Relaxed structures: P63/mmc Mg(0001) on P21/c MoO2(100)

13 cells of Mg(0001) on 4 of MoO2(100), with [52-70] along [021]; the film is strained by −0.5% and −0.8% in the plane and +0.4% along its normal. The learned potential PET-MAD placed the film on the substrate, for up to three pairs of terminations. DFT then relaxed up to 6 Å on each side of the interface, with the rest of the substrate held and the rest of the film rigid, and the same atoms of each slab alone.

The interface (Mg65Mo48O96), relaxed in r2SCAN+rVV10:
209
Lattice="9.7303 5.6361 0 -9.7303 5.6361 0 0 0 38.4" pbc="T T F"
O -3.755 2.232 6.534
O 1.11 2.232 6.534
O -8.404 5.053 6.535
O -3.539 5.053 6.535
O 1.326 5.053 6.535
O 6.191 5.053 6.535
O -3.755 7.868 6.534
O 1.11 7.868 6.534
Mo 0.163 0.651 7.28
Mo -2.59 3.469 7.279
Mo 2.275 3.469 7.279
Mo -4.702 6.287 7.28
Mo 0.163 6.287 7.28
Mo 5.028 6.287 7.28
Mo -2.59 9.105 7.279
Mo 2.275 9.105 7.279
O -1.341 1.947 7.745
O -5.956 4.765 7.743
O -1.091 4.765 7.743
O 3.774 4.765 7.743
O -6.206 7.583 7.745
O -1.341 7.583 7.745
O 3.524 7.583 7.745
O -1.091 10.401 7.743
O 1.075 1.069 8.895
O -3.507 3.888 8.892
O 1.359 3.888 8.892
O 6.224 3.888 8.892
O -3.79 6.705 8.895
O 1.075 6.705 8.895
O 5.94 6.705 8.895
O 1.359 9.524 8.892
Mo -2.357 2.322 9.454
Mo 2.508 2.322 9.454
Mo -4.939 5.139 9.451
Mo -0.074 5.139 9.451
Mo 4.791 5.139 9.451
Mo -2.357 7.958 9.454
Mo 2.508 7.958 9.454
Mo -0.074 10.776 9.451
O -5.836 3.472 10.21
O -0.971 3.472 10.21
O 3.895 3.472 10.21
O -6.324 6.293 10.211
O -1.459 6.293 10.211
O 3.407 6.293 10.211
O 8.272 6.293 10.211
O -0.971 9.108 10.21
O -3.39 2.28 11.242
O 1.475 2.28 11.242
O -8.771 5.097 11.242
O -3.906 5.097 11.242
O 0.959 5.097 11.242
O 5.824 5.097 11.242
O -3.39 7.916 11.242
O 1.475 7.916 11.242
Mo -4.827 3.414 12.035
Mo 0.038 3.414 12.035
Mo 4.903 3.414 12.035
Mo -7.336 6.232 12.035
Mo -2.471 6.232 12.035
Mo 2.395 6.232 12.035
Mo 7.26 6.232 12.035
Mo 0.038 9.05 12.035
O -1.066 1.85 12.6
O -6.232 4.668 12.6
O -1.367 4.668 12.6
O 3.498 4.668 12.6
O -5.931 7.486 12.6
O -1.066 7.486 12.6
O 3.8 7.486 12.6
O -1.367 10.304 12.6
O 1.367 1.037 13.673
O -3.8 3.855 13.673
O 1.065 3.855 13.673
O 5.931 3.855 13.673
O -3.498 6.673 13.673
O 1.367 6.673 13.673
O 6.232 6.673 13.673
O 1.065 9.491 13.673
Mo -0.038 2.291 14.238
Mo -7.26 5.109 14.238
Mo -2.395 5.109 14.238
Mo 2.471 5.109 14.238
Mo 7.336 5.109 14.238
Mo -4.903 7.927 14.238
Mo -0.038 7.927 14.238
Mo 4.827 7.927 14.238
O -0.969 0.612 15.041
O -1.469 3.429 15.027
O 3.396 3.427 14.991
O -5.825 6.236 14.991
O -0.977 6.261 15.036
O 3.894 6.25 15.014
O -1.461 9.073 15.037
O 3.4 9.068 15.027
O 0.955 2.245 16.048
O -3.429 5.048 16.041
O 1.444 5.081 16.045
O -8.27 5.068 16.07
O 6.318 5.055 16.051
O -3.892 7.878 16.053
O 0.984 7.888 16.059
O 5.836 7.877 16.052
Mo 0.03 0.602 16.844
Mo -2.482 3.415 16.823
Mo 2.376 3.421 16.75
Mo -4.825 6.213 16.77
Mo 4.901 6.223 16.799
Mo 0.031 6.258 16.831
Mo 2.396 9.044 16.82
Mo -2.467 9.059 16.831
O -6.251 7.459 17.31
O -1.326 1.884 17.437
O -5.969 4.679 17.428
O -1.146 4.719 17.392
O 3.756 4.682 17.372
O 3.532 7.493 17.427
O -1.287 7.555 17.456
O -1.154 10.357 17.461
O 1.322 3.828 18.414
O -3.728 6.612 18.392
O 1.138 1.02 18.542
O -3.606 3.799 18.492
O 6.13 3.792 18.495
O 5.979 6.607 18.457
O 1.121 6.654 18.544
O 1.313 9.442 18.477
Mo 2.567 2.382 18.928
Mo -2.462 2.285 18.99
Mo -0.021 5.079 18.969
Mo 4.82 5.111 18.96
Mo -4.891 5.167 18.977
Mo -2.474 7.897 18.991
Mo 2.497 7.963 19.016
Mo 0.011 10.73 19.005
O -0.994 3.465 19.836
O -1.292 0.809 19.961
O 3.52 3.72 19.997
O -1.425 6.315 19.983
O 3.599 6.387 20.026
O -5.981 6.607 19.952
O -1.074 9.181 20.135
O -6.142 3.722 20.223
Mg 0.28 1.971 20.406
Mg -0.025 7.468 20.767
Mg 2.242 5.072 20.889
Mg -7.1 5.423 21.028
Mg -5.319 8.088 21.221
Mg -2.768 9.589 21.292
Mg -4.321 3.569 21.414
Mg -2.959 6.348 21.381
Mg -0.943 4.348 21.59
Mg 4.798 6.229 21.66
Mg 7.553 6.865 21.714
Mg 2.577 8.279 21.831
Mg -0.019 10.171 21.758
Mg 2.232 3.41 23.799
Mg 5.192 4.289 24.004
Mg -2.934 4.773 24.041
Mg 0.057 5.686 24.014
Mg -8.234 6.038 23.98
Mg -5.231 6.885 24.026
Mg -2.192 7.822 23.99
Mg -0.73 2.558 24.06
Mg 3.008 6.429 24.135
Mg -5.975 3.944 24.162
Mg 8.149 5.198 24.154
Mg 5.923 7.439 24.179
Mg 0.758 8.65 24.189
Mg -1.983 1.302 26.665
Mg 1.011 2.169 26.665
Mg 4.005 3.036 26.665
Mg -4.229 3.469 26.665
Mg -1.235 4.336 26.665
Mg 1.759 5.203 26.665
Mg -6.474 5.637 26.665
Mg 4.753 6.071 26.665
Mg -3.48 6.504 26.665
Mg -0.486 7.371 26.665
Mg 2.508 8.238 26.665
Mg -2.732 9.539 26.665
Mg 0.262 10.406 26.665
Mg -0.737 2.607 29.269
Mg 2.257 3.474 29.269
Mg -5.976 3.908 29.269
Mg 5.251 4.341 29.269
Mg -2.982 4.775 29.269
Mg 8.245 5.209 29.269
Mg 0.012 5.642 29.269
Mg -8.222 6.076 29.269
Mg 3.006 6.509 29.269
Mg -5.228 6.943 29.269
Mg 6 7.376 29.269
Mg -2.234 7.81 29.269
Mg 0.76 8.677 29.269
Mg -1.982 1.301 31.894
Mg 1.012 2.168 31.894
Mg 4.005 3.035 31.894
Mg -4.228 3.469 31.894
Mg -1.234 4.336 31.894
Mg 1.76 5.203 31.894
Mg -6.473 5.637 31.894
Mg 4.754 6.07 31.894
Mg -3.479 6.504 31.894
Mg -0.485 7.371 31.894
Mg 2.509 8.238 31.894
Mg -2.731 9.539 31.894
Mg 0.263 10.406 31.894

The strained slab of P63/mmc Mg(0001) alone (Mg65), relaxed in r2SCAN+rVV10:
65
Lattice="9.7303 5.6361 0 -9.7303 5.6361 0 0 0 24" pbc="T T F"
Mg -2.1 1.351 6.779
Mg 0.894 2.217 6.774
Mg 3.891 3.083 6.774
Mg -4.348 3.519 6.775
Mg -1.351 4.384 6.775
Mg 1.641 5.253 6.773
Mg -6.593 5.688 6.772
Mg 4.638 6.116 6.772
Mg -3.596 6.552 6.777
Mg -0.599 7.42 6.775
Mg 2.395 8.286 6.772
Mg -2.846 9.587 6.775
Mg 0.148 10.455 6.773
Mg -0.854 2.655 9.401
Mg 2.14 3.519 9.399
Mg -6.095 3.957 9.4
Mg 5.132 4.388 9.4
Mg -3.1 4.82 9.4
Mg 8.125 5.257 9.401
Mg -0.107 5.69 9.401
Mg -8.341 6.124 9.399
Mg 2.887 6.558 9.398
Mg -5.345 6.989 9.4
Mg 5.88 7.424 9.398
Mg -2.351 7.857 9.399
Mg 0.642 8.725 9.399
Mg -2.098 1.349 11.999
Mg 0.896 2.216 11.999
Mg 3.89 3.083 11.999
Mg -4.343 3.516 11.999
Mg -1.349 4.383 11.999
Mg 1.645 5.25 11.999
Mg -6.589 5.684 11.999
Mg 4.638 6.118 11.999
Mg -3.595 6.551 11.999
Mg -0.601 7.418 11.999
Mg 2.393 8.285 11.999
Mg -2.846 9.586 11.999
Mg 0.148 10.453 11.999
Mg -0.852 2.654 14.603
Mg 2.142 3.522 14.603
Mg -6.091 3.955 14.603
Mg 5.136 4.389 14.603
Mg -3.097 4.822 14.603
Mg 8.13 5.256 14.603
Mg -0.103 5.689 14.603
Mg -8.336 6.123 14.603
Mg 2.891 6.556 14.603
Mg -5.343 6.99 14.603
Mg 5.885 7.423 14.603
Mg -2.349 7.857 14.603
Mg 0.645 8.724 14.603
Mg -2.097 1.348 17.228
Mg 0.897 2.215 17.228
Mg 3.891 3.083 17.228
Mg -4.343 3.516 17.228
Mg -1.349 4.383 17.228
Mg 1.645 5.25 17.228
Mg -6.588 5.684 17.228
Mg 4.639 6.117 17.228
Mg -3.594 6.551 17.228
Mg -0.6 7.418 17.228
Mg 2.394 8.285 17.228
Mg -2.846 9.586 17.228
Mg 0.148 10.453 17.228
